Relaxed structures: C2/m ZnV2O6(001) on C2/c BiVO4(110)

4 cells of ZnV2O6(001) on 2 of BiVO4(110), with [130] along [1-12]; the film is strained by +3.5% and −3.0% in the plane and −0.3% along its normal. The learned potential PET-MAD placed the film on the substrate, for up to three pairs of terminations. DFT then relaxed up to 6 Å on each side of the interface, with the rest of the substrate held and the rest of the film rigid, and the same atoms of each slab alone.

The interface (16 Bi, 160 O, 48 V and 16 Zn atoms), relaxed in r2SCAN+rVV10:
240
Lattice="2.556 6.323 0 -7.6648 6.323 0 0 0 56" pbc="T T F"
O -2.111 3.998 6.55
O -4.666 10.321 6.55
Bi -6.341 8.445 6.783
Bi -1.23 8.445 6.783
O -5.754 6.286 6.963
O -0.643 6.286 6.963
O -0.542 1.022 7.426
O -3.097 7.345 7.426
V -1.162 4.812 7.626
V -3.716 11.135 7.626
O 0.271 3.776 7.921
O -2.283 10.099 7.921
O -5.258 8.541 8.634
O -0.148 8.541 8.634
V -1.294 1.169 8.925
V -3.848 7.492 8.925
O -1.978 5.037 9.164
O -4.532 11.36 9.164
O -4.516 6.094 9.693
O 0.594 6.094 9.693
O -0.105 1.76 9.96
Bi -3.783 3.891 10.021
Bi 1.328 3.891 10.021
O -2.659 8.083 9.96
Bi -6.361 6.47 11.271
Bi -1.25 6.469 11.271
O -2.524 2.226 11.385
O -5.079 8.549 11.385
O -0.561 4.168 11.614
O -3.116 10.491 11.614
O -3.116 5.145 12.046
O 1.994 5.145 12.046
V -1.274 2.811 12.403
V -3.829 9.134 12.403
O 0.003 1.681 12.694
O -2.552 8.004 12.694
O -5.106 6.604 13.29
O 0.004 6.604 13.29
V -3.83 5.473 13.581
V 1.281 5.473 13.581
O -1.988 3.14 13.938
O -4.542 9.463 13.938
O -4.543 4.116 14.37
O 0.568 4.116 14.37
O -2.553 6.018 14.613
O -5.107 12.341 14.613
Bi -6.385 8.103 14.745
Bi -1.274 8.103 14.745
Bi -1.275 4.433 15.919
Bi -3.83 10.756 15.919
O -5.107 6.518 16.05
O 0.003 6.518 16.05
O -0.563 2.097 16.294
O -3.117 8.42 16.294
O -3.118 3.074 16.726
O -5.672 9.397 16.726
V -3.83 7.063 17.083
V 1.28 7.063 17.083
O -2.553 5.932 17.373
O -5.108 12.255 17.373
O -5.108 4.533 17.97
O 0.002 4.533 17.97
V -3.831 3.402 18.261
V 1.279 3.402 18.261
O -4.544 7.392 18.618
O 0.567 7.392 18.618
O 0.602 2.028 19.031
O -1.964 8.355 19.003
O -2.566 3.947 19.302
O -5.116 10.302 19.279
Bi -6.405 6.015 19.373
Bi -1.298 6.023 19.423
Bi -1.322 2.291 20.605
Bi -3.846 8.667 20.637
O -5.036 4.432 20.741
O 0.045 4.432 20.686
O 1.986 6.366 20.921
O -3.149 6.398 20.961
O -0.604 7.478 21.413
O -5.591 7.478 21.609
V 1.296 4.978 21.708
V -3.817 5.025 21.771
O -2.438 3.938 22.049
O -5.073 10.153 22.03
O -0.125 2.442 22.713
O -2.781 8.767 22.746
V -1.353 7.684 22.99
V -6.44 7.736 23.071
O 0.568 5.213 23.206
O -4.551 5.203 23.283
O -7.045 6.292 23.52
O -1.939 6.208 23.587
Bi -1.299 4.096 23.894
Bi -3.804 10.345 23.938
O -0.255 8.348 24.023
O -5.531 8.461 24.523
O -2.538 9.259 25.539
O -0.176 1.361 25.675
O -0.424 6.168 25.945
O -3.01 4.749 25.96
V -6.35 8.489 26.175
V -4.579 4.055 26.649
V 0.949 7.145 26.575
O 0.984 3.703 26.705
O -5.82 5.174 26.77
V -1.904 5.783 26.84
O -2.188 2.245 27.137
O -2.757 7.102 27.324
O -5.701 7.718 27.474
O 1.546 6.278 27.866
O -1.371 4.909 28.173
O -1.802 9.721 28.195
Zn -6.19 6.075 28.548
Zn 0.733 4.546 28.58
Zn -2.274 3.143 28.842
Zn -2.615 8.089 28.912
O -0.23 2.816 29.343
O -4.727 10.712 29.308
O -4.204 5.885 29.379
O -0.751 7.533 29.424
O -6.73 6.977 30.307
O 0.337 5.354 30.434
O -3.576 8.568 30.445
O -2.889 3.822 30.522
V 0.142 2.045 30.787
V -3.741 5.258 30.82
V -4.382 10.019 30.786
V -0.463 6.758 30.868
O -1.524 1.469 31.323
O -5.444 4.662 31.311
O -2.22 6.268 31.26
O -6.044 9.4 31.287
O -0.594 3.468 32.145
O -4.426 6.63 32.145
O -1.232 8.211 32.145
O -5.065 11.372 32.145
V -2.3 2.901 32.62
V 0.895 4.482 32.62
V -6.132 6.063 32.62
V -2.938 7.644 32.62
O -3.103 4.342 33.011
O 0.091 5.923 33.011
O -6.936 7.504 33.011
O -3.741 9.084 33.011
O -1.961 2.185 34.087
O 1.233 3.766 34.087
O -5.794 5.347 34.087
O -2.599 6.928 34.087
Zn 0.229 1.973 34.727
Zn -3.603 5.134 34.727
Zn -0.409 6.715 34.727
Zn -4.241 9.876 34.727
O -1.405 4.924 35.366
O 1.789 6.505 35.366
O -5.238 8.086 35.366
O -2.043 9.667 35.366
O -0.262 2.769 36.444
O -4.095 5.931 36.444
O -0.9 7.511 36.444
O -4.733 10.673 36.444
V -1.069 4.209 36.834
V 2.125 5.79 36.834
V -4.901 7.371 36.834
V -1.707 8.951 36.834
O -2.774 3.644 37.308
O 0.42 5.224 37.308
O -6.607 6.805 37.308
O -3.413 8.386 37.308
O -1.821 5.638 38.123
O 1.373 7.219 38.123
O -5.654 8.799 38.123
O -2.459 10.38 38.123
V 0.306 1.909 38.597
V -3.527 5.071 38.597
V -0.332 6.652 38.597
V -4.165 9.813 38.597
O -0.498 3.35 38.988
O -4.33 6.512 38.988
O -1.136 8.092 38.988
O -4.969 11.254 38.988
O -3.188 4.355 40.065
O 0.006 5.936 40.065
O -7.021 7.516 40.065
O -3.826 9.097 40.065
Zn -0.998 4.142 40.704
Zn 2.196 5.723 40.704
Zn -4.83 7.304 40.704
Zn -1.636 8.884 40.704
O -1.994 2.352 41.343
O 1.2 3.932 41.343
O -5.827 5.513 41.343
O -2.633 7.094 41.343
O -1.489 4.939 42.421
O 1.705 6.519 42.421
O -5.322 8.1 42.421
O -2.128 9.681 42.421
V -1.658 1.636 42.811
V -5.49 4.798 42.811
V -2.296 6.379 42.811
V -6.128 9.54 42.811
O -0.169 2.652 43.285
O -4.002 5.813 43.285
O -0.807 7.394 43.285
O -4.64 10.556 43.285
O -2.41 3.065 44.1
O 0.784 4.646 44.1
O -6.242 6.227 44.1
O -3.048 7.807 44.1
V -0.904 4.057 44.59
V -4.736 7.218 44.59
V -1.542 8.799 44.59
V -5.374 11.961 44.59
O -1.716 5.493 44.983
O 1.478 7.073 44.983
O -5.549 8.654 44.983
O -2.355 10.235 44.983
O -0.554 3.354 46.039
O -4.386 6.515 46.039
O -1.192 8.096 46.039
O -5.024 11.257 46.039
Zn -1.44 1.538 46.713
Zn -5.272 4.7 46.713
Zn -2.078 6.28 46.713
Zn -5.91 9.442 46.713
O -3.192 4.55 47.435
O 0.002 6.13 47.435
O -7.024 7.711 47.435
O -3.83 9.292 47.435
O -2.049 2.372 48.356
O 1.146 3.952 48.356
O -5.881 5.533 48.356
O -2.687 7.114 48.356
V -2.781 3.752 48.838
V 0.413 5.332 48.838
V -6.613 6.913 48.838
V -3.419 8.494 48.838
O -1.243 4.748 49.44
O 1.952 6.329 49.44
O -5.075 7.91 49.44
O -1.881 9.491 49.44

The strained slab of C2/m ZnV2O6(001) alone (96 O, 32 V and 16 Zn atoms), relaxed in r2SCAN+rVV10:
144
Lattice="2.556 6.323 0 -7.6648 6.323 0 0 0 38.4" pbc="T T F"
O 0.47 1.379 7.487
O -3.364 4.539 7.484
O -0.171 6.119 7.486
O -4.002 9.281 7.484
V -1.835 5.546 8.078
V 1.36 7.126 8.079
V -5.667 8.707 8.079
V -2.473 10.288 8.077
O -1.931 2.19 8.543
O 1.263 3.771 8.544
O -5.764 5.352 8.541
O -2.571 6.932 8.544
O -1.431 4.756 9.486
O 1.764 6.338 9.486
O -5.26 7.919 9.486
O -2.069 9.5 9.485
Zn -2.529 3.011 10.197
Zn 0.664 4.592 10.197
Zn -6.349 6.171 10.201
Zn -3.166 7.754 10.198
O -0.243 2.788 10.863
O -4.08 5.949 10.863
O -0.881 7.531 10.863
O -4.709 10.693 10.863
O -2.9 3.81 11.918
O 0.294 5.39 11.918
O -6.732 6.971 11.919
O -3.538 8.551 11.919
V 0.118 2.076 12.31
V -3.715 5.237 12.311
V -0.52 6.819 12.31
V -4.352 9.979 12.311
O -1.576 1.498 12.795
O -5.408 4.659 12.796
O -2.215 6.241 12.794
O -6.047 9.402 12.794
O -0.592 3.465 13.642
O -4.425 6.627 13.642
O -1.23 8.208 13.642
O -5.063 11.369 13.642
V -2.298 2.898 14.117
V 0.897 4.479 14.117
V -6.13 6.06 14.117
V -2.936 7.641 14.117
O -3.102 4.339 14.508
O 0.093 5.92 14.508
O -6.934 7.501 14.508
O -3.74 9.081 14.508
O -1.959 2.182 15.584
O 1.235 3.763 15.584
O -5.792 5.344 15.584
O -2.598 6.925 15.584
Zn 0.231 1.97 16.224
Zn -3.602 5.131 16.224
Zn -0.407 6.712 16.224
Zn -4.24 9.873 16.224
O -1.404 4.921 16.863
O 1.791 6.502 16.863
O -5.236 8.083 16.863
O -2.042 9.664 16.863
O -0.26 2.766 17.941
O -4.093 5.928 17.941
O -0.899 7.508 17.941
O -4.731 10.67 17.941
V -1.067 4.206 18.331
V 2.127 5.787 18.331
V -4.899 7.368 18.331
V -1.705 8.948 18.331
O -2.773 3.641 18.805
O 0.422 5.221 18.805
O -6.605 6.802 18.805
O -3.411 8.383 18.805
O -1.819 5.635 19.619
O 1.375 7.216 19.619
O -5.652 8.796 19.619
O -2.457 10.377 19.619
V 0.308 1.906 20.094
V -3.525 5.068 20.094
V -0.331 6.649 20.094
V -4.163 9.81 20.094
O -0.496 3.347 20.485
O -4.329 6.509 20.485
O -1.135 8.089 20.485
O -4.967 11.251 20.485
O -3.186 4.352 21.561
O 0.008 5.933 21.561
O -7.019 7.513 21.561
O -3.825 9.094 21.561
Zn -0.996 4.139 22.201
Zn 2.198 5.72 22.201
Zn -4.829 7.301 22.201
Zn -1.634 8.881 22.201
O -1.992 2.349 22.841
O 1.202 3.929 22.841
O -5.825 5.51 22.841
O -2.631 7.091 22.841
O -1.488 4.936 23.918
O 1.707 6.516 23.918
O -5.32 8.097 23.918
O -2.126 9.678 23.918
V -1.656 1.633 24.308
V -5.489 4.795 24.308
V -2.294 6.376 24.308
V -6.127 9.537 24.308
O -0.167 2.649 24.782
O -4 5.81 24.782
O -0.806 7.391 24.782
O -4.638 10.553 24.782
O -2.408 3.062 25.597
O 0.786 4.643 25.597
O -6.241 6.224 25.597
O -3.046 7.804 25.597
V -0.902 4.054 26.087
V -4.734 7.215 26.087
V -1.54 8.796 26.087
V -5.372 11.958 26.087
O -1.715 5.49 26.48
O 1.48 7.07 26.48
O -5.547 8.651 26.48
O -2.353 10.232 26.48
O -0.552 3.351 27.536
O -4.384 6.512 27.536
O -1.19 8.093 27.536
O -5.022 11.254 27.536
Zn -1.438 1.535 28.21
Zn -5.27 4.697 28.21
Zn -2.076 6.277 28.21
Zn -5.908 9.439 28.21
O -3.19 4.546 28.932
O 0.004 6.127 28.932
O -7.022 7.708 28.932
O -3.828 9.289 28.932
O -2.047 2.369 29.853
O 1.147 3.949 29.853
O -5.879 5.53 29.853
O -2.685 7.111 29.853
V -2.779 3.749 30.335
V 0.415 5.33 30.335
V -6.611 6.91 30.335
V -3.417 8.491 30.335
O -1.241 4.745 30.937
O 1.953 6.326 30.937
O -5.073 7.907 30.937
O -1.879 9.488 30.937
